Relaxed structures from a DFT study of interstitial H in amorphous InGaZnO4 of low density (4.75 g/cm³)

They can include metastable forms and reference structures, such as a clean host or a free molecule. Learned potentials proposed many of the starting structures, and made any amorphous part.

A periodic cell (Ga24HIn24O96Zn24, charge +1), relaxed in r2SCAN:
169
Lattice="13.7735 0 0 0 13.7735 0 0 0 13.7735" pbc="T T T"
O 3.459 9.784 0.104
O 0.879 12.257 0.149
Ga 13.134 1.509 0.307
O 2.545 7.08 0.328
O 8.57 2.197 0.416
O 5.691 7.776 0.364
O 5.422 2.813 0.573
O 9.804 5.397 0.607
In 10.53 9.002 0.596
Ga 1.875 10.768 0.622
O 11.963 0.157 0.699
Ga 2.581 5.261 0.696
Zn 12.604 12.059 0.74
Zn 4.741 1.026 0.766
Ga 7.459 7.163 0.782
Zn 7.045 12.732 0.82
O 3.028 0.266 0.941
O 6.757 10.896 0.917
O 12.28 4.917 1.382
O 7.185 5.371 1.446
In 4.035 7.779 1.624
O 8.863 13.438 1.618
O 13.665 2.325 1.906
Zn 5.563 4.213 1.902
O 4.035 5.396 1.912
O 6.08 0.309 2.077
Ga 10.831 5.885 2.05
O 1.472 4.811 2.176
O 11.054 7.667 2.22
O 9.658 10.085 2.18
In 7.897 1.417 2.296
O 2.373 11.373 2.307
Ga 13.576 4.161 2.396
Zn 7.551 9.975 2.379
H 0.264 1.697 2.589
O 7.634 8.003 2.565
O 11.899 11.971 2.622
O 4.935 9.495 2.813
In 2.477 13.543 2.839
In 9.836 12.018 2.926
O 7.115 3.169 3.064
Zn 8.058 4.894 3.167
Ga 3.842 10.884 3.272
Zn 9.983 8.583 3.423
Zn 12.681 13.424 3.372
O 0.677 0.35 3.548
O 9.944 5.166 3.531
O 3.142 7.534 3.472
O 3.741 1.421 3.629
Ga 5.283 0.391 3.749
In 2.683 5.541 3.714
O 4.211 12.621 3.906
O 8.002 11.092 4.01
O 12.957 4.188 4.103
O 9.625 2.233 4.386
Ga 7.51 7.569 4.368
O 6.939 5.875 4.466
O 6.881 0.656 4.605
O 4.013 4.167 4.603
In 11.004 3.816 4.665
In 4.425 8.586 4.721
O 12.218 0.828 4.845
O 9.689 13.062 4.779
Zn 7.715 2.49 4.89
O 9.085 8.304 5.009
O 3.388 10.339 5.025
Zn 7.757 12.796 5.047
Ga 3.276 2.539 5.057
Ga 10.461 0.814 5.332
O 1.47 2.645 5.416
O 1.458 5.771 5.403
O 6.47 8.701 5.554
In 0.383 0.865 5.691
In 5.55 4.963 5.739
In 8.217 10.029 5.876
Zn 3.305 11.999 5.884
In 0.22 4.249 6.036
O 4.432 7.006 6.038
O 6.797 3.383 6.181
O 1.975 13.412 6.261
O 4.105 1.723 6.471
O 11.914 3.826 6.527
Zn 2.706 6.42 6.672
O 7.384 11.839 6.7
O 10.274 1.42 7.085
Zn 5.829 2.144 7.225
Ga 3.161 0.469 7.443
In 5.862 7.735 7.444
O 4.325 12.767 7.362
O 13.356 1.546 7.561
O 9.308 9.881 7.645
Ga 11.727 2.411 7.729
O 3.494 4.826 7.66
O 6.034 5.565 7.657
O 6.887 0.632 7.792
Ga 6.097 12.75 7.771
Zn 8.742 0.855 8.083
O 0.633 4.235 8.198
O 7.691 7.472 8.341
O 2.147 7.123 8.41
O 4.935 8.956 8.811
In 8.59 11.396 8.818
Zn 0.867 2.227 8.867
Ga 2.103 5.196 8.915
Ga 7.382 5.747 8.919
O 2.461 1.17 8.957
O 5.644 2.971 8.987
Ga 4.808 4.617 9.031
Zn 9.08 8.527 9.057
O 12.601 6.747 9.248
O 9.52 13.136 9.188
O 6.571 11.82 9.251
O 11.468 3.08 9.45
O 8.843 4.938 9.488
Zn 3.415 8.163 9.62
In 0.537 7.831 9.744
In 13.064 4.747 9.882
O 8.407 1.737 9.952
O 5.945 5.686 10.144
Ga 6.502 1.905 10.172
Zn 9.62 3.33 10.178
O 3.289 4.399 10.17
In 6.075 10.057 10.191
O 8.262 9.936 10.324
O 5.365 0.45 10.452
O 1.162 5.841 10.538
Zn 3.446 1.089 10.574
O 0.201 2.834 10.648
O 1.991 9.071 10.57
O 9.572 7.562 10.734
Ga 9.389 0.26 10.756
O 12.966 8.992 10.954
Zn 12.295 2.025 11.12
In 11.608 7.365 11.066
Zn 8.921 5.781 11.273
O 3.615 7.131 11.383
O 10.988 0.737 11.475
Ga 2.768 5.42 11.632
O 12.021 5.37 11.552
O 6.285 8.632 11.727
O 6.508 2.792 11.849
O 5.295 11.189 11.789
Ga 4.989 12.98 11.813
O 3.131 13.249 11.848
Zn 8.326 8.693 11.86
O 9.54 4.022 12.039
In 5.607 6.613 12.015
O 3.425 2.256 12.102
Zn 1.542 2.817 12.136
O 8.613 13.764 12.394
In 2.374 8.478 12.531
Ga 4.848 3.263 12.631
O 7.533 6.061 12.683
O 4.387 5.027 12.76
Ga 12.937 9.4 12.752
Zn 7.24 1.302 12.869
O 0.776 1.211 12.989
O 1.768 4.557 12.988
O 11.786 7.932 13.109
O 11.908 2.54 13.179
In 11.339 4.533 13.239
Ga 1.994 13.611 13.238
O 5.891 13.706 13.272
In 5.576 9.856 13.397
In 10.221 0.836 13.525
In 8.152 4.24 13.646
O 0.816 9.461 13.577
O 11.82 10.587 13.606
O 8.599 8.428 13.73

A periodic cell (Ga24HIn24O96Zn24, charge +1), relaxed in HSE06:
169
Lattice="13.7735 0 0 0 13.7735 0 0 0 13.7735" pbc="T T T"
O 3.433 9.797 0.115
O 8.589 2.185 0.248
O 0.88 12.305 0.179
Ga 13.111 1.522 0.346
O 2.371 7.194 0.339
O 5.514 2.835 0.423
O 5.63 7.778 0.397
O 9.793 5.352 0.642
In 10.516 9.023 0.6
Ga 1.852 10.803 0.634
O 11.941 0.158 0.665
Zn 12.592 12.074 0.719
Zn 4.796 1.077 0.771
Ga 2.261 5.418 0.784
Ga 7.412 7.214 0.795
Zn 7.034 12.707 0.801
O 6.728 10.877 0.924
O 3.077 0.304 0.958
Zn 5.303 4.593 1.168
O 12.239 4.902 1.43
O 7.118 5.387 1.361
In 3.917 7.853 1.611
O 8.862 13.41 1.557
O 3.823 5.518 1.845
O 13.617 2.312 1.971
O 6.104 0.334 2.119
In 7.918 1.418 2.09
Ga 10.799 5.891 2.081
O 11.039 7.676 2.204
O 9.667 10.113 2.186
O 1.312 4.897 2.283
O 2.341 11.4 2.318
Zn 7.581 9.998 2.38
Ga 13.466 4.125 2.505
H 0.214 1.669 2.639
O 7.617 8.024 2.556
O 11.909 11.935 2.606
O 4.85 9.503 2.818
In 2.501 13.588 2.841
In 9.857 12.054 2.912
O 7.45 3.051 3.086
Zn 7.992 4.878 3.098
Ga 3.796 10.909 3.297
Zn 10.03 8.62 3.439
O 3.087 7.559 3.487
Zn 12.813 13.222 3.496
O 0.709 0.354 3.571
O 9.899 5.24 3.573
O 3.744 1.449 3.654
Ga 5.282 0.416 3.789
In 2.624 5.586 3.769
O 4.19 12.644 3.897
O 8.013 11.101 4.025
O 12.889 4.161 4.208
O 6.936 5.897 4.408
Ga 7.517 7.586 4.355
O 9.805 2.268 4.586
O 3.947 4.223 4.651
In 4.394 8.595 4.721
O 9.656 13.154 4.699
O 6.739 0.623 4.84
In 10.927 3.977 4.815
Zn 7.835 2.365 4.866
O 12.306 0.468 5.043
O 9.08 8.333 4.992
Zn 7.755 12.804 5.027
Ga 3.254 2.567 5.068
O 3.384 10.353 5.051
Ga 10.564 0.779 5.401
O 1.45 2.655 5.439
O 1.415 5.775 5.461
O 6.462 8.704 5.541
In 5.61 4.92 5.647
In 0.424 0.855 5.76
In 8.193 10.04 5.872
Zn 3.318 12.003 5.924
O 4.414 7.032 6.034
O 6.847 3.346 6.083
In 0.207 4.246 6.113
O 1.993 13.403 6.315
O 4.083 1.756 6.484
O 11.9 3.896 6.638
Zn 2.711 6.412 6.703
O 7.43 11.892 6.734
Zn 5.865 2.129 7.124
O 10.354 1.351 7.169
In 5.86 7.699 7.419
O 4.37 12.798 7.368
Ga 3.188 0.483 7.462
O 13.386 1.621 7.585
O 6.023 5.52 7.568
O 9.294 9.854 7.612
O 3.455 4.844 7.715
Ga 11.743 2.435 7.788
Ga 6.126 12.757 7.814
O 6.872 0.676 8.026
Zn 8.798 0.805 8.11
O 7.718 7.4 8.234
O 0.646 4.262 8.265
O 2.137 7.142 8.438
Ga 7.386 5.683 8.811
O 4.985 8.894 8.841
In 8.6 11.34 8.814
Zn 0.893 2.256 8.907
O 5.629 2.941 8.907
O 2.454 1.15 8.967
Ga 4.806 4.579 9.001
Ga 2.111 5.224 8.983
Zn 9.07 8.467 9.005
O 6.592 11.763 9.248
O 9.558 13.049 9.179
O 12.618 6.734 9.291
O 8.826 4.885 9.431
O 11.49 3.093 9.51
Zn 3.419 8.161 9.623
In 0.539 7.836 9.752
In 13.092 4.757 9.946
Ga 6.504 1.73 9.953
O 8.477 1.669 9.953
O 5.95 5.707 10.042
Zn 9.603 3.298 10.177
O 3.335 4.439 10.224
In 6.086 10.032 10.211
O 8.258 9.869 10.289
O 5.322 0.344 10.426
Zn 3.423 1.001 10.582
O 1.198 5.873 10.591
O 1.998 9.079 10.558
Ga 9.461 0.192 10.729
O 0.224 2.853 10.69
O 9.602 7.537 10.697
O 12.964 8.995 10.946
Zn 12.31 2.034 11.138
In 11.622 7.362 11.084
Zn 8.921 5.764 11.193
O 11.042 0.691 11.46
O 3.637 7.157 11.456
O 6.497 2.658 11.635
O 12.095 5.402 11.634
Ga 2.83 5.449 11.687
O 6.303 8.624 11.753
Zn 8.351 8.648 11.843
O 5.287 11.152 11.804
Ga 4.974 12.941 11.839
In 5.657 6.606 11.917
O 3.12 13.217 11.904
O 9.573 4.061 12.014
O 3.412 2.242 12.055
Zn 1.556 2.837 12.171
O 8.657 13.687 12.347
Ga 4.905 3.19 12.44
In 2.341 8.542 12.512
O 7.55 6.05 12.614
Zn 7.271 1.251 12.698
O 4.565 4.982 12.741
Ga 12.905 9.447 12.73
O 1.832 4.586 13.015
O 0.794 1.26 13.076
O 11.764 7.983 13.1
O 11.908 2.547 13.183
In 11.337 4.531 13.262
Ga 2.004 13.65 13.286
O 5.91 13.702 13.267
In 5.558 9.83 13.412
In 10.236 0.798 13.463
O 0.787 9.546 13.536
In 8.18 4.259 13.604
O 11.776 10.618 13.581
O 8.596 8.418 13.729

A periodic cell (Ga24HIn24O96Zn24, charge -1), relaxed in r2SCAN:
169
Lattice="13.7735 0 0 0 13.7735 0 0 0 13.7735" pbc="T T T"
O 8.646 8.467 0.043
Ga 13.167 1.514 0.108
O 3.493 9.781 0.104
O 0.922 12.2 0.097
O 2.576 7.046 0.345
O 5.731 7.783 0.425
O 8.184 2.277 0.476
Ga 2.662 5.195 0.644
O 9.901 5.454 0.629
Ga 1.894 10.739 0.638
Zn 12.61 12.176 0.627
O 5.117 2.845 0.662
In 10.605 8.941 0.683
Zn 4.712 1.008 0.869
Ga 7.501 7.181 0.853
Zn 7.04 12.76 0.912
O 3.053 0.115 1.003
O 6.815 10.9 0.968
H 10.668 2.101 1.174
O 12.39 4.91 1.373
O 7.236 5.409 1.548
In 4.051 7.723 1.663
O 8.814 13.454 1.691
O 13.408 2.043 1.864
O 4.076 5.407 1.918
Zn 5.596 4.174 1.982
O 1.555 4.559 2.085
Ga 10.933 5.797 2.114
O 6.09 0.339 2.151
Ga 13.627 3.862 2.253
O 11.088 7.602 2.313
O 9.844 10.121 2.294
O 2.321 11.301 2.343
In 7.932 1.47 2.401
Zn 7.695 10.015 2.401
O 11.877 12.662 2.416
O 7.709 8.046 2.628
O 4.894 9.467 2.835
In 9.967 12.115 2.925
In 2.372 13.518 2.886
Zn 12.724 0.504 2.954
O 7.024 3.206 3.153
Zn 8.11 4.86 3.267
Ga 3.79 10.848 3.307
O 10.035 4.951 3.517
O 3.154 7.465 3.517
Zn 10.043 8.567 3.502
In 2.648 5.455 3.642
O 3.696 1.377 3.651
Ga 5.239 0.342 3.794
O 0.619 13.734 3.821
O 4.159 12.581 3.937
O 13.064 4.12 3.981
O 8.046 11.082 4.043
O 9.439 2.083 4.285
Ga 7.545 7.582 4.421
In 11.161 3.471 4.474
O 6.986 5.884 4.545
O 4.008 4.144 4.608
O 6.807 0.6 4.71
O 12.088 1.308 4.724
In 4.443 8.558 4.738
O 9.769 12.95 4.881
Zn 7.619 2.45 4.962
Zn 7.788 12.779 5.038
Ga 3.269 2.513 5.071
O 9.127 8.301 5.082
O 3.378 10.291 5.073
Ga 10.412 0.788 5.305
O 1.474 5.757 5.353
O 1.473 2.588 5.458
O 6.502 8.716 5.596
In 0.354 0.803 5.693
In 5.524 4.968 5.774
In 0.211 4.233 5.942
In 8.268 10.046 5.919
Zn 3.262 11.972 5.905
O 4.477 7.008 6.081
O 6.752 3.386 6.248
O 11.918 3.817 6.409
O 1.951 13.346 6.372
O 4.109 1.673 6.467
Zn 2.715 6.415 6.619
O 7.443 11.841 6.73
O 10.249 1.422 7.058
Zn 5.804 2.108 7.268
O 4.354 12.724 7.37
Ga 3.179 0.423 7.461
O 13.319 1.5 7.519
In 5.926 7.727 7.476
Ga 11.718 2.455 7.65
O 3.536 4.833 7.612
O 6.086 5.566 7.695
O 9.342 9.912 7.714
O 6.904 0.611 7.779
Ga 6.125 12.73 7.771
Zn 8.746 0.889 8.137
O 0.643 4.286 8.105
O 2.187 7.144 8.373
O 7.754 7.446 8.383
Zn 0.892 2.233 8.755
O 4.997 8.944 8.848
O 2.472 1.161 8.948
Ga 2.111 5.212 8.856
In 8.63 11.44 8.887
O 5.583 2.962 9.004
Ga 4.834 4.645 9.022
Ga 7.436 5.72 8.979
Zn 9.091 8.552 9.115
O 12.627 6.835 9.204
O 11.498 3.18 9.339
O 6.594 11.804 9.265
O 9.545 13.188 9.311
O 8.852 4.864 9.592
Zn 3.45 8.153 9.615
In 0.571 7.862 9.738
In 13.056 4.793 9.802
O 8.308 1.767 9.956
O 3.302 4.469 10.121
Ga 6.438 1.935 10.222
O 5.972 5.688 10.177
In 6.12 10.049 10.241
Zn 9.705 3.249 10.335
O 8.303 9.96 10.39
O 5.369 0.426 10.47
O 0.279 2.877 10.482
O 1.161 5.873 10.489
Zn 3.425 1.056 10.585
O 2.034 9.073 10.575
Ga 9.314 0.374 10.843
O 9.582 7.574 10.783
O 13.003 9.021 10.994
Zn 12.345 2.175 11.052
In 11.632 7.409 11.05
Zn 9 5.762 11.335
O 11.913 5.399 11.434
O 3.655 7.14 11.382
O 10.678 1.4 11.464
Ga 2.767 5.44 11.595
O 6.328 8.624 11.781
O 5.356 11.179 11.836
Ga 5.012 12.967 11.843
O 3.169 13.212 11.846
O 6.416 2.787 11.891
Zn 8.36 8.686 11.933
O 3.378 2.307 12.015
Zn 1.467 2.851 12.087
In 5.644 6.597 12.057
O 9.581 4.037 12.15
O 8.62 0.017 12.493
In 2.424 8.461 12.547
Ga 4.77 3.255 12.671
O 7.575 6.095 12.749
O 4.367 5.048 12.78
Ga 12.978 9.371 12.809
O 0.93 1.189 12.945
Zn 7.148 1.299 12.919
O 12.596 2.919 12.874
O 1.771 4.592 12.93
O 11.823 7.9 13.127
In 11.448 4.567 13.237
Ga 2.043 13.565 13.248
O 5.852 13.68 13.339
In 5.614 9.857 13.464
O 12.062 0.079 13.638
O 0.862 9.397 13.608
In 10.139 0.952 13.68
O 11.896 10.526 13.74
In 8.227 4.3 13.754

A periodic cell (Ga24HIn24O96Zn24, charge -1), relaxed in HSE06:
169
Lattice="13.7735 0 0 0 13.7735 0 0 0 13.7735" pbc="T T T"
O 8.66 8.462 0.042
Ga 13.183 1.522 0.133
O 3.48 9.806 0.07
O 0.92 12.194 0.071
O 8.179 2.317 0.424
O 2.569 7.064 0.359
O 5.72 7.79 0.436
O 5.128 2.84 0.624
O 9.924 5.442 0.641
Ga 1.882 10.739 0.627
Zn 12.58 12.182 0.617
Ga 2.585 5.223 0.691
In 10.608 8.951 0.689
Zn 4.687 1.009 0.837
Ga 7.489 7.206 0.855
Zn 6.996 12.733 0.935
O 3.027 0.125 1.013
O 6.787 10.873 0.972
H 10.604 2.008 1.201
O 12.396 4.925 1.389
O 7.241 5.42 1.519
In 4.056 7.691 1.675
O 8.724 13.424 1.764
O 13.389 2.051 1.885
Zn 5.602 4.194 1.905
O 4.042 5.387 1.909
O 6.03 0.343 2.141
O 1.51 4.585 2.127
Ga 10.943 5.817 2.126
In 7.866 1.465 2.299
Ga 13.592 3.862 2.298
O 11.099 7.621 2.312
O 9.865 10.144 2.297
O 2.293 11.297 2.333
Zn 7.725 10.024 2.395
O 11.856 12.684 2.404
O 7.698 8.055 2.623
O 4.834 9.455 2.842
In 9.961 12.143 2.935
In 2.37 13.517 2.892
Zn 12.731 0.496 3.002
O 7.069 3.193 3.109
Zn 8.117 4.868 3.244
Ga 3.739 10.836 3.316
O 10.039 4.996 3.531
O 3.177 7.428 3.526
Zn 10.094 8.609 3.522
O 3.68 1.366 3.686
In 2.637 5.445 3.672
Ga 5.216 0.328 3.795
O 0.642 13.732 3.843
O 4.13 12.568 3.933
O 13.031 4.116 4.021
O 8.072 11.076 4.051
O 9.508 2.145 4.393
Ga 7.555 7.589 4.411
In 11.129 3.536 4.548
O 6.989 5.894 4.52
O 3.982 4.145 4.641
O 6.786 0.583 4.695
In 4.433 8.559 4.741
O 12.136 1.267 4.786
Zn 7.629 2.417 4.917
O 9.774 12.987 4.879
Zn 7.801 12.782 5.035
Ga 3.255 2.506 5.098
O 9.13 8.312 5.071
O 3.348 10.273 5.079
Ga 10.449 0.801 5.344
O 1.462 5.749 5.372
O 1.458 2.582 5.479
O 6.502 8.707 5.588
In 0.351 0.792 5.719
In 5.543 4.968 5.737
In 8.26 10.043 5.91
Zn 3.228 11.945 5.933
In 0.214 4.227 5.971
O 4.476 7.021 6.081
O 6.72 3.36 6.18
O 1.923 13.322 6.41
O 4.077 1.666 6.5
O 11.93 3.825 6.455
Zn 2.712 6.424 6.63
O 7.427 11.829 6.714
O 10.284 1.398 7.11
Zn 5.803 2.1 7.244
O 4.347 12.71 7.372
Ga 3.164 0.399 7.478
In 5.927 7.717 7.466
O 13.332 1.503 7.552
O 3.525 4.862 7.635
Ga 11.736 2.451 7.685
O 6.091 5.556 7.651
O 9.339 9.914 7.692
O 6.899 0.596 7.776
Ga 6.121 12.714 7.763
Zn 8.747 0.864 8.136
O 0.654 4.297 8.132
O 7.768 7.425 8.327
O 2.173 7.164 8.38
Zn 0.898 2.232 8.787
Ga 2.116 5.233 8.879
Ga 7.441 5.707 8.924
O 5.022 8.918 8.861
In 8.623 11.412 8.877
O 2.464 1.132 8.966
O 5.599 2.968 8.982
Ga 4.836 4.644 9.008
Zn 9.093 8.533 9.083
O 12.64 6.836 9.22
O 6.596 11.77 9.241
O 9.529 13.148 9.31
O 11.521 3.201 9.363
O 8.839 4.851 9.566
Zn 3.443 8.169 9.616
In 0.573 7.867 9.747
In 13.081 4.806 9.818
O 8.309 1.745 9.948
O 3.319 4.49 10.128
O 5.98 5.72 10.121
Ga 6.434 1.916 10.189
In 6.125 10.041 10.246
Zn 9.701 3.246 10.322
O 8.297 9.934 10.364
O 5.377 0.403 10.463
O 0.291 2.897 10.513
O 1.185 5.892 10.506
Zn 3.436 1.025 10.588
O 2.025 9.073 10.585
Ga 9.31 0.35 10.822
O 9.604 7.57 10.761
O 12.998 9.022 10.992
Zn 12.353 2.192 11.062
In 11.642 7.413 11.054
Zn 8.996 5.763 11.297
O 10.679 1.384 11.414
O 3.667 7.168 11.401
O 11.987 5.426 11.469
Ga 2.813 5.457 11.61
O 6.417 2.762 11.849
O 6.336 8.628 11.793
O 5.37 11.172 11.832
Ga 5.018 12.956 11.845
Zn 8.373 8.672 11.924
O 3.178 13.208 11.868
O 3.404 2.307 11.993
In 5.67 6.601 12.011
Zn 1.514 2.855 12.086
O 9.614 4.065 12.135
O 8.659 0.025 12.49
Ga 4.793 3.262 12.637
In 2.423 8.472 12.551
O 4.432 5.055 12.72
O 7.586 6.101 12.721
Ga 12.972 9.377 12.804
Zn 7.165 1.293 12.887
O 12.497 2.881 12.912
O 1.817 4.597 12.939
O 0.95 1.222 12.981
O 11.81 7.918 13.122
In 11.471 4.604 13.244
Ga 2.032 13.565 13.252
O 5.864 13.678 13.329
In 5.594 9.848 13.461
O 12.094 0.088 13.603
In 10.207 1.015 13.569
O 0.854 9.392 13.602
In 8.259 4.332 13.732
O 11.885 10.526 13.729

A periodic cell (Ga24HIn24O96Zn24, charge +1), relaxed in r2SCAN:
169
Lattice="13.7735 0 0 0 13.7735 0 0 0 13.7735" pbc="T T T"
O 8.638 8.438 0.014
O 3.482 9.762 0.126
Ga 13.149 1.53 0.201
O 0.911 12.269 0.154
O 11.957 0.14 0.335
O 8.621 2.19 0.434
O 2.555 7.033 0.351
O 5.716 7.746 0.406
O 5.422 2.804 0.598
O 9.866 5.407 0.604
Ga 1.889 10.772 0.623
Ga 2.653 5.192 0.659
In 10.587 8.944 0.669
Ga 7.496 7.15 0.824
Zn 12.581 12.118 0.791
Zn 4.768 1.016 0.85
O 3.036 0.276 1.008
O 6.81 10.862 0.975
Zn 7.056 12.711 0.958
O 12.367 4.901 1.339
O 7.254 5.353 1.495
In 4.033 7.751 1.643
O 8.82 13.367 1.753
O 13.357 2.106 1.929
Zn 5.62 4.187 1.943
O 4.07 5.362 1.921
O 6.13 0.335 2.149
O 1.544 4.561 2.119
Ga 10.902 5.794 2.08
In 8.02 1.419 2.349
Ga 13.602 3.93 2.269
O 11.082 7.582 2.283
O 9.84 10.085 2.296
O 2.353 11.349 2.318
Zn 7.707 9.975 2.395
O 7.688 8.003 2.594
O 11.967 12.499 2.638
O 4.888 9.465 2.823
In 2.417 13.516 2.875
Zn 12.727 0.442 2.972
In 9.981 12.06 2.981
O 7.098 3.139 3.08
Zn 8.131 4.821 3.219
Ga 3.798 10.85 3.3
O 10.054 4.918 3.489
O 3.143 7.472 3.496
Zn 10.068 8.536 3.506
O 3.767 1.38 3.665
In 2.655 5.48 3.653
O 0.69 0.124 3.818
Ga 5.291 0.305 3.784
O 4.168 12.583 3.935
O 13.088 4.072 4.033
O 8.06 11.045 4.047
O 9.477 2.06 4.265
H 1.075 2.614 4.324
Ga 7.542 7.542 4.384
In 11.149 3.465 4.501
O 7.001 5.835 4.492
O 3.995 4.169 4.632
In 4.436 8.558 4.722
O 6.801 0.56 4.77
O 12.114 1.253 4.772
Zn 7.605 2.41 4.91
O 9.756 12.925 4.929
Ga 3.389 2.507 5.059
O 9.12 8.246 5.058
O 3.369 10.295 5.059
Zn 7.78 12.73 5.051
O 1.439 2.602 5.227
Ga 10.412 0.759 5.311
O 1.47 5.745 5.381
O 6.491 8.672 5.56
In 0.263 0.671 5.766
In 5.554 4.988 5.756
In 8.259 9.99 5.899
Zn 3.252 11.958 5.918
In 0.118 4.365 6.03
O 4.458 6.992 6.053
O 6.663 3.314 6.174
O 11.879 3.849 6.441
O 1.899 13.325 6.417
O 3.948 1.756 6.598
Zn 2.718 6.417 6.648
O 7.381 11.787 6.73
O 10.242 1.462 7.037
Zn 5.737 2.102 7.283
O 4.311 12.748 7.365
Ga 3.109 0.398 7.535
O 13.342 1.562 7.53
In 5.877 7.745 7.462
Ga 11.7 2.462 7.666
O 3.506 4.833 7.651
O 6.058 5.563 7.685
O 9.334 9.864 7.676
O 6.834 0.612 7.803
Ga 6.087 12.714 7.768
Zn 8.69 0.886 8.015
O 0.64 4.251 8.139
O 2.16 7.142 8.386
O 7.68 7.496 8.406
O 4.952 8.955 8.838
In 8.56 11.388 8.809
Zn 0.874 2.237 8.857
Ga 2.108 5.221 8.894
O 2.421 1.125 9.039
O 5.598 2.957 9.029
Ga 4.811 4.624 9.04
Ga 7.384 5.766 8.97
Zn 9.09 8.537 9.101
O 9.471 13.154 9.102
O 12.617 6.819 9.217
O 6.541 11.805 9.27
O 11.484 3.172 9.366
O 8.858 4.97 9.517
Zn 3.43 8.157 9.631
In 0.555 7.875 9.745
In 13.062 4.806 9.83
O 8.385 1.79 9.878
Ga 6.504 1.925 10.209
Zn 9.637 3.345 10.171
O 3.276 4.416 10.156
O 5.941 5.672 10.183
In 6.087 10.047 10.239
O 8.273 9.955 10.361
O 5.403 0.448 10.518
O 1.157 5.867 10.504
Zn 3.474 1.053 10.62
O 0.228 2.897 10.594
O 2.019 9.071 10.592
Ga 9.342 0.296 10.652
O 9.582 7.583 10.776
Zn 12.317 2.101 11.013
O 12.988 9.032 10.986
In 11.624 7.42 11.059
O 10.947 0.873 11.26
Zn 8.954 5.789 11.307
O 3.632 7.123 11.397
O 11.994 5.412 11.487
Ga 2.761 5.428 11.618
O 6.31 8.62 11.774
O 6.537 2.798 11.888
Zn 8.349 8.715 11.912
O 5.343 11.181 11.852
Ga 5.043 12.972 11.88
O 3.187 13.242 11.91
O 9.568 4.01 12.047
O 3.45 2.277 12.095
Zn 1.572 2.835 12.086
In 5.622 6.602 12.062
O 8.636 0.063 12.323
In 2.4 8.458 12.558
Ga 4.869 3.258 12.659
O 7.559 6.059 12.719
O 4.369 5.019 12.796
Ga 12.963 9.405 12.797
Zn 7.239 1.291 12.925
O 0.846 1.239 12.957
O 11.959 2.597 13.028
O 1.753 4.57 12.954
O 11.82 7.921 13.124
In 11.399 4.586 13.209
In 10.274 1.003 13.311
Ga 2.029 13.626 13.276
O 5.927 13.684 13.357
In 5.608 9.84 13.459
O 0.85 9.446 13.593
In 8.208 4.243 13.674
O 11.882 10.552 13.743
